Relaxed structures from a DFT study of Te on Si's site at the 30° Shockley partial in Si (Fd-3m)

They can include metastable forms and reference structures, such as a clean host or a free molecule. Learned potentials proposed many of the starting structures, and made any amorphous part.

The defect in the dipole's cell (Si575Te), relaxed in r2SCAN:
576
Lattice="20.5541 -18.8822 0.9265 19.5229 18.8822 -0.7957 0 0 15.3992" pbc="T T T"
Si 11.992 9.034 -0.319
Si 27.566 9.822 -0.256
Si 25.383 6.667 -0.159
Si 25.362 9.017 -0.178
Si 14.232 9.815 -0.207
Si 14.26 12.185 -0.193
Si 16.549 3.533 -0.08
Si 23.227 3.528 -0.052
Si 16.499 5.89 -0.15
Si 23.172 5.881 -0.114
Si 18.724 6.668 -0.119
Si 18.707 9.024 -0.14
Si 20.93 9.807 -0.133
Si 20.941 12.163 -0.112
Si 23.16 12.949 -0.134
Si 16.505 12.952 -0.126
Si 16.57 15.31 -0.064
Si 23.198 15.306 -0.075
Si 21.018 2.739 -0.034
Si 18.811 16.11 -0.034
Si 12.38 -0.412 0.14
Si 18.912 -0.399 0.089
Si 14.55 0.389 0.071
Si 21.116 0.385 0.076
Si 12.423 -2.78 0.265
Si 25.757 -2.747 0.266
Si 28.078 -6.665 0.407
Si 10.289 -6.038 0.435
Si 10.285 -3.729 0.434
Si 30.29 -3.459 0.446
Si 30.315 -5.849 0.506
Si 8.048 -6.728 0.557
Si 5.881 -2.771 0.666
Si 32.593 -2.876 0.774
Si 5.96 -0.391 0.84
Si 3.797 0.411 0.927
Si 39.573 -0.405 1.049
Te 32.659 -0.244 1.047
Si 37.387 0.407 1.086
Si 4.07 2.765 1.153
Si 6.337 3.531 1.237
Si 6.378 5.895 1.315
Si 33.098 3.547 1.398
Si 33.13 5.903 1.466
Si 8.627 6.649 1.517
Si 28.7 6.711 1.628
Si 28.687 9.049 1.639
Si 10.873 9.842 1.58
Si 9.19 -0.626 1.714
Si 10.952 2.694 1.679
Si 30.879 2.862 1.738
Si 13.136 5.881 1.68
Si 15.357 9.033 1.732
Si 13.174 3.518 1.763
Si 26.548 3.537 1.824
Si 19.842 5.88 1.815
Si 26.504 5.89 1.756
Si 15.366 6.67 1.758
Si 22.059 6.662 1.81
Si 22.038 9.015 1.789
Si 17.59 9.809 1.78
Si 24.254 9.798 1.755
Si 24.255 12.147 1.772
Si 17.609 12.168 1.803
Si 19.839 12.954 1.821
Si 17.679 2.743 1.867
Si 24.349 2.741 1.875
Si 19.895 3.525 1.878
Si 19.892 15.311 1.885
Si 22.118 16.107 1.873
Si 15.597 -0.402 2.043
Si 22.269 -0.402 1.992
Si 28.767 -0.385 2.023
Si 11.248 0.367 2.036
Si 17.8 0.39 2.01
Si 24.475 0.387 1.968
Si 17.974 -16.108 2.075
Si 20.2 -15.319 2.062
Si 20.243 -12.962 2.141
Si 20.175 -3.539 2.117
Si 15.725 -2.756 2.129
Si 22.392 -2.755 2.127
Si 15.815 -12.177 2.191
Si 22.472 -12.179 2.16
Si 15.816 -9.823 2.224
Si 22.485 -9.821 2.194
Si 18.033 -9.035 2.187
Si 24.717 -9.042 2.244
Si 18.011 -6.68 2.178
Si 24.702 -6.681 2.226
Si 13.57 -5.91 2.241
Si 20.229 -5.894 2.171
Si 13.527 -3.556 2.191
Si 26.888 -3.533 2.234
Si 11.386 -9.071 2.349
Si 26.931 -5.893 2.307
Si 9.173 -2.886 2.325
Si 29.111 -2.706 2.319
Si 29.198 -9.851 2.403
Si 11.376 -6.732 2.37
Si 31.441 -6.657 2.468
Si 6.943 -5.957 2.499
Si 6.964 -3.618 2.541
Si 33.692 -5.904 2.649
Si 30.671 0.713 2.63
Si 33.745 -3.534 2.737
Si 7.262 0.366 2.689
Si 36.009 -2.769 2.785
Si 2.73 -0.407 2.846
Si 0.543 0.4 2.89
Si 36.236 -0.408 2.97
Si 7.482 2.706 3.145
Si 34.085 0.457 3.18
Si 34.183 2.817 3.316
Si 32.026 6.697 3.415
Si 9.751 3.433 3.534
Si 9.754 5.825 3.476
Si 11.991 9.032 3.532
Si 29.771 3.724 3.613
Si 29.779 6.031 3.574
Si 11.988 6.65 3.578
Si 14.229 9.817 3.643
Si 27.581 9.809 3.59
Si 14.319 2.736 3.729
Si 16.494 5.884 3.7
Si 23.18 5.879 3.733
Si 18.721 6.665 3.731
Si 25.39 6.672 3.685
Si 18.707 9.022 3.708
Si 25.368 9.021 3.669
Si 20.931 9.806 3.715
Si 14.25 12.187 3.664
Si 20.947 12.164 3.735
Si 23.17 12.95 3.712
Si 16.493 12.959 3.725
Si 21.023 2.74 3.813
Si 27.639 2.764 3.763
Si 16.544 3.526 3.771
Si 23.23 3.525 3.795
Si 16.544 15.32 3.793
Si 23.22 15.308 3.769
Si 18.786 16.108 3.819
Si 18.952 -0.398 3.926
Si 14.441 0.385 3.95
Si 21.155 0.387 3.913
Si 27.649 0.396 3.914
Si 21.282 -16.114 3.981
Si 16.888 -15.311 4.027
Si 23.523 -15.321 4.011
Si 19.053 -2.752 4.032
Si 12.231 -0.431 4.044
Si 25.484 -0.402 3.962
Si 16.915 -12.956 4.101
Si 23.577 -12.962 4.089
Si 19.136 -12.174 4.075
Si 19.142 -9.818 4.109
Si 21.366 -9.036 4.115
Si 21.345 -6.68 4.105
Si 16.9 -5.896 4.104
Si 23.569 -5.901 4.136
Si 16.847 -3.543 4.053
Si 23.516 -3.545 4.076
Si 12.418 -2.777 4.121
Si 25.732 -2.748 4.123
Si 25.819 -12.188 4.157
Si 12.508 -9.85 4.239
Si 25.841 -9.821 4.182
Si 14.71 -9.037 4.159
Si 14.691 -6.687 4.153
Si 28.081 -9.041 4.301
Si 28.083 -6.661 4.258
Si 10.246 -5.919 4.29
Si 10.228 -3.558 4.295
Si 30.32 -3.448 4.299
Si 8.047 -6.728 4.406
Si 30.319 -5.837 4.356
Si 5.923 -2.793 4.507
Si 32.597 -2.718 4.639
Si 6.142 -0.431 4.627
Si 3.935 0.392 4.73
Si 39.475 -0.404 4.915
Si 32.888 -0.381 5.017
Si 37.27 0.401 4.971
Si 30.821 0.67 4.971
Si 4.089 2.756 4.991
Si 6.351 3.52 5.07
Si 6.387 5.888 5.156
Si 33.121 3.635 5.277
Si 33.134 5.966 5.33
Si 8.632 6.647 5.362
Si 10.873 9.844 5.429
Si 10.927 2.679 5.543
Si 30.911 2.939 5.476
Si 13.128 5.87 5.533
Si 28.685 6.733 5.53
Si 28.682 9.065 5.516
Si 13.161 3.502 5.616
Si 26.491 5.9 5.614
Si 15.361 6.662 5.607
Si 15.356 9.025 5.578
Si 22.038 9.014 5.636
Si 17.589 9.807 5.626
Si 24.253 9.795 5.603
Si 24.253 12.143 5.625
Si 17.611 12.167 5.645
Si 17.683 2.744 5.714
Si 24.328 2.744 5.739
Si 19.898 3.526 5.725
Si 26.521 3.549 5.673
Si 19.844 5.88 5.662
Si 22.06 6.662 5.655
Si 19.842 12.952 5.664
Si 19.897 15.31 5.723
Si 22.126 16.107 5.709
Si 15.631 -0.402 5.849
Si 28.888 -0.364 5.809
Si 17.825 0.391 5.831
Si 17.951 -16.116 5.939
Si 20.183 -15.321 5.919
Si 22.223 -0.403 5.88
Si 24.409 0.391 5.874
Si 20.233 -12.963 5.994
Si 15.825 -12.153 6.045
Si 22.464 -12.176 6.013
Si 22.483 -9.817 6.044
Si 18.037 -9.027 6.04
Si 18.011 -6.675 6.033
Si 20.226 -5.893 6.024
Si 13.534 -3.56 6.039
Si 20.169 -3.539 5.972
Si 15.73 -2.757 5.971
Si 22.382 -2.756 5.982
Si 11.1 0.347 5.984
Si 15.822 -9.806 6.077
Si 24.716 -9.037 6.095
Si 24.706 -6.675 6.076
Si 13.575 -5.913 6.083
Si 26.902 -3.518 6.079
Si 11.387 -9.076 6.171
Si 11.379 -6.738 6.169
Si 26.938 -5.884 6.154
Si 29.132 -2.696 6.16
Si 29.2 -9.853 6.251
Si 31.441 -6.654 6.318
Si 9.149 -2.877 6.3
Si 6.939 -5.961 6.353
Si 6.949 -3.625 6.417
Si 33.686 -5.89 6.504
Si 33.723 -3.518 6.576
Si 2.777 -0.404 6.631
Si 7.112 0.394 6.634
Si 35.991 -2.763 6.653
Si 0.579 0.4 6.684
Si 36.155 -0.4 6.897
Si 9.156 -0.625 6.952
Si 33.949 0.426 6.997
Si 7.457 2.725 7.012
Si 34.163 2.785 7.165
Si 9.749 5.831 7.329
Si 32.021 6.724 7.28
Si 9.738 3.443 7.389
Si 29.812 5.94 7.423
Si 11.986 6.651 7.427
Si 11.993 9.031 7.379
Si 27.564 9.829 7.446
Si 29.827 3.592 7.456
Si 16.5 5.889 7.548
Si 25.377 6.673 7.541
Si 25.36 9.021 7.523
Si 14.233 9.812 7.488
Si 14.26 12.18 7.5
Si 14.332 2.736 7.576
Si 27.644 2.774 7.593
Si 16.55 3.532 7.619
Si 23.168 5.883 7.588
Si 18.725 6.667 7.579
Si 18.708 9.023 7.555
Si 20.932 9.805 7.563
Si 20.944 12.161 7.583
Si 23.163 12.948 7.561
Si 16.503 12.953 7.569
Si 16.565 15.312 7.632
Si 23.202 15.304 7.619
Si 27.781 0.423 7.719
Si 21.01 2.74 7.669
Si 23.215 3.53 7.652
Si 18.809 16.106 7.662
Si 21.293 -16.116 7.822
Si 23.534 -15.324 7.849
Si 12.384 -0.412 7.84
Si 18.903 -0.399 7.794
Si 25.587 -0.395 7.781
Si 14.554 0.389 7.77
Si 21.103 0.386 7.783
Si 16.865 -15.317 7.889
Si 23.582 -12.965 7.931
Si 19.132 -12.175 7.929
Si 16.837 -3.539 7.907
Si 23.522 -3.538 7.924
Si 19.044 -2.752 7.885
Si 16.909 -12.959 7.956
Si 25.824 -12.194 8.001
Si 19.144 -9.818 7.96
Si 25.843 -9.825 8.029
Si 14.706 -9.034 8.014
Si 21.367 -9.034 7.967
Si 14.681 -6.685 8.008
Si 21.35 -6.677 7.955
Si 16.891 -5.893 7.957
Si 23.575 -5.895 7.985
Si 12.424 -2.781 7.964
Si 25.745 -2.746 7.968
Si 12.49 -9.814 8.098
Si 28.082 -9.042 8.149
Si 28.083 -6.661 8.106
Si 10.289 -6.039 8.133
Si 10.287 -3.73 8.132
Si 30.319 -5.837 8.206
Si 30.322 -3.447 8.152
Si 8.047 -6.724 8.257
Si 5.885 -2.774 8.36
Si 32.595 -2.711 8.505
Si 5.973 -0.392 8.523
Si 3.815 0.411 8.603
Si 39.567 -0.409 8.735
Si 37.375 0.396 8.78
Si 4.076 2.764 8.846
Si 32.811 -0.366 8.927
Si 6.341 3.531 8.933
Si 6.381 5.895 9.013
Si 33.118 3.611 9.134
Si 33.132 5.949 9.178
Si 8.629 6.648 9.215
Si 28.688 6.736 9.343
Si 28.682 9.069 9.349
Si 10.876 9.841 9.277
Si 9.191 -0.626 9.408
Si 10.953 2.694 9.378
Si 30.91 2.883 9.395
Si 13.137 5.881 9.379
Si 15.359 9.031 9.427
Si 13.175 3.517 9.462
Si 26.539 3.549 9.521
Si 19.84 5.882 9.516
Si 26.497 5.902 9.458
Si 15.368 6.669 9.456
Si 22.057 6.665 9.511
Si 22.037 9.018 9.489
Si 17.593 9.806 9.476
Si 24.253 9.801 9.456
Si 24.255 12.149 9.472
Si 17.615 12.164 9.494
Si 19.844 12.95 9.515
Si 17.675 2.745 9.57
Si 24.341 2.747 9.578
Si 19.891 3.527 9.581
Si 19.902 15.306 9.576
Si 22.128 16.106 9.565
Si 15.594 -0.401 9.747
Si 22.253 -0.401 9.704
Si 28.825 -0.372 9.689
Si 11.249 0.367 9.735
Si 17.796 0.392 9.715
Si 24.451 0.393 9.683
Si 17.973 -16.117 9.779
Si 20.198 -15.32 9.763
Si 20.242 -12.963 9.841
Si 20.173 -3.537 9.819
Si 15.724 -2.754 9.83
Si 22.388 -2.754 9.829
Si 15.822 -12.159 9.899
Si 22.472 -12.179 9.86
Si 15.821 -9.81 9.927
Si 22.486 -9.819 9.893
Si 18.037 -9.028 9.889
Si 24.718 -9.04 9.943
Si 18.013 -6.675 9.879
Si 24.706 -6.678 9.925
Si 13.57 -5.907 9.942
Si 20.229 -5.891 9.872
Si 13.527 -3.554 9.892
Si 26.896 -3.526 9.93
Si 26.937 -5.889 10.005
Si 9.173 -2.886 10.023
Si 29.121 -2.702 10.009
Si 30.896 0.614 9.973
Si 29.201 -9.851 10.101
Si 11.384 -9.062 10.053
Si 11.374 -6.725 10.072
Si 31.45 -6.659 10.16
Si 6.943 -5.954 10.201
Si 6.964 -3.616 10.24
Si 33.702 -5.908 10.342
Si 33.755 -3.545 10.401
Si 7.261 0.365 10.385
Si 36.023 -2.774 10.489
Si 2.769 -0.409 10.519
Si 0.596 0.401 10.55
Si 36.309 -0.419 10.696
Si 34.143 0.394 10.746
Si 7.483 2.706 10.842
Si 34.21 2.765 11.001
Si 32.027 6.716 11.126
Si 9.751 3.433 11.233
Si 9.755 5.825 11.175
Si 11.994 9.031 11.229
Si 29.797 3.715 11.291
Si 29.787 6.025 11.266
Si 11.989 6.65 11.277
Si 14.233 9.812 11.341
Si 27.578 9.816 11.3
Si 14.317 2.737 11.431
Si 27.655 2.772 11.444
Si 16.493 5.886 11.401
Si 23.178 5.884 11.436
Si 18.719 6.667 11.432
Si 25.388 6.676 11.39
Si 18.706 9.024 11.408
Si 25.365 9.026 11.373
Si 20.93 9.808 11.416
Si 14.262 12.18 11.352
Si 20.947 12.165 11.435
Si 16.507 12.948 11.419
Si 23.17 12.952 11.413
Si 21.022 2.742 11.515
Si 16.541 3.528 11.473
Si 23.23 3.53 11.498
Si 16.573 15.304 11.478
Si 23.221 15.31 11.469
Si 18.813 16.106 11.511
Si 18.948 -0.396 11.632
Si 25.527 -0.396 11.643
Si 21.149 0.389 11.622
Si 27.702 0.405 11.587
Si 21.299 -16.115 11.672
Si 16.895 -15.316 11.732
Si 23.534 -15.319 11.705
Si 19.052 -2.75 11.733
Si 12.226 -0.43 11.746
Si 14.436 0.386 11.652
Si 16.922 -12.96 11.802
Si 23.583 -12.96 11.786
Si 19.141 -12.172 11.776
Si 19.146 -9.816 11.809
Si 21.369 -9.033 11.815
Si 21.348 -6.677 11.804
Si 16.901 -5.894 11.805
Si 23.574 -5.897 11.835
Si 16.846 -3.541 11.755
Si 23.521 -3.541 11.774
Si 12.416 -2.776 11.822
Si 25.741 -2.745 11.818
Si 25.824 -12.185 11.855
Si 12.508 -9.835 11.945
Si 25.845 -9.818 11.881
Si 14.713 -9.031 11.862
Si 14.692 -6.682 11.855
Si 28.085 -9.038 11.998
Si 28.092 -6.658 11.954
Si 10.244 -5.915 11.994
Si 30.331 -5.837 12.047
Si 10.226 -3.555 11.997
Si 30.347 -3.449 11.985
Si 8.044 -6.721 12.112
Si 5.923 -2.79 12.207
Si 32.641 -2.735 12.314
Si 6.143 -0.429 12.327
Si 3.938 0.392 12.428
Si 30.965 0.608 12.444
Si 33.04 -0.407 12.626
Si 39.593 -0.412 12.58
Si 37.43 0.395 12.622
Si 4.092 2.756 12.689
Si 6.353 3.521 12.769
Si 33.142 3.611 12.949
Si 6.389 5.889 12.855
Si 33.141 5.948 13.023
Si 30.945 2.857 13.119
Si 8.634 6.648 13.061
Si 10.877 9.846 13.127
Si 10.924 2.681 13.243
Si 13.127 5.871 13.233
Si 28.698 6.716 13.23
Si 28.687 9.054 13.216
Si 13.158 3.503 13.318
Si 26.499 5.898 13.312
Si 15.36 6.663 13.309
Si 15.355 9.027 13.28
Si 22.036 9.016 13.338
Si 17.59 9.806 13.329
Si 24.251 9.797 13.306
Si 24.25 12.146 13.328
Si 17.614 12.165 13.347
Si 29.006 -0.35 13.435
Si 17.682 2.745 13.415
Si 24.344 2.744 13.431
Si 19.898 3.528 13.427
Si 26.542 3.545 13.368
Si 19.843 5.882 13.364
Si 22.059 6.664 13.358
Si 19.844 12.953 13.367
Si 19.903 15.31 13.426
Si 22.13 16.11 13.412
Si 17.821 0.392 13.534
Si 17.988 -16.122 13.628
Si 20.206 -15.317 13.611
Si 15.627 -0.402 13.551
Si 22.247 -0.402 13.573
Si 24.446 0.391 13.563
Si 20.246 -12.96 13.69
Si 15.829 -12.158 13.742
Si 22.473 -12.172 13.711
Si 22.489 -9.813 13.743
Si 18.038 -9.027 13.74
Si 18.012 -6.675 13.732
Si 20.229 -5.892 13.723
Si 13.533 -3.559 13.74
Si 20.172 -3.537 13.67
Si 15.729 -2.756 13.671
Si 22.388 -2.754 13.681
Si 11.092 0.348 13.686
Si 15.823 -9.81 13.776
Si 24.722 -9.033 13.794
Si 24.713 -6.67 13.774
Si 13.574 -5.912 13.784
Si 26.948 -5.879 13.849
Si 26.913 -3.512 13.773
Si 29.15 -2.689 13.832
Si 29.203 -9.85 13.95
Si 11.387 -9.073 13.877
Si 11.378 -6.736 13.872
Si 31.447 -6.651 14.013
Si 9.146 -2.874 14.003
Si 6.936 -5.957 14.057
Si 6.945 -3.62 14.121
Si 33.7 -5.902 14.197
Si 33.764 -3.53 14.241
Si 36.037 -2.775 14.335
Si 2.791 -0.403 14.342
Si 7.099 0.395 14.343
Si 0.601 0.399 14.393
Si 34.275 0.438 14.422
Si 36.373 -0.434 14.519
Si 9.146 -0.622 14.659
Si 7.453 2.725 14.715
Si 34.216 2.758 14.816
Si 9.747 5.832 15.029
Si 32.029 6.705 14.972
Si 9.735 3.443 15.09
Si 29.855 3.525 15.135
Si 29.834 5.89 15.109
Si 11.984 6.653 15.128
Si 14.331 2.737 15.276
Si 27.658 2.765 15.29
Si 27.859 0.422 15.38
Si 21.3 -16.115 15.52
Si 23.538 -15.324 15.549
Si 25.644 -0.396 15.462
Si 16.892 -15.317 15.567
Si 16.921 -12.961 15.65
Si 23.585 -12.965 15.631
Si 19.141 -12.173 15.624
Si 16.839 -3.54 15.606
Si 23.53 -3.535 15.621
Si 19.046 -2.753 15.583
Si 25.826 -12.194 15.701
Si 19.148 -9.817 15.659
Si 25.843 -9.826 15.729
Si 14.706 -9.039 15.711
Si 21.371 -9.032 15.666
Si 14.681 -6.689 15.707
Si 21.354 -6.675 15.653
Si 16.891 -5.895 15.656
Si 23.58 -5.893 15.683
Si 12.493 -9.828 15.797
Si 28.081 -9.044 15.848
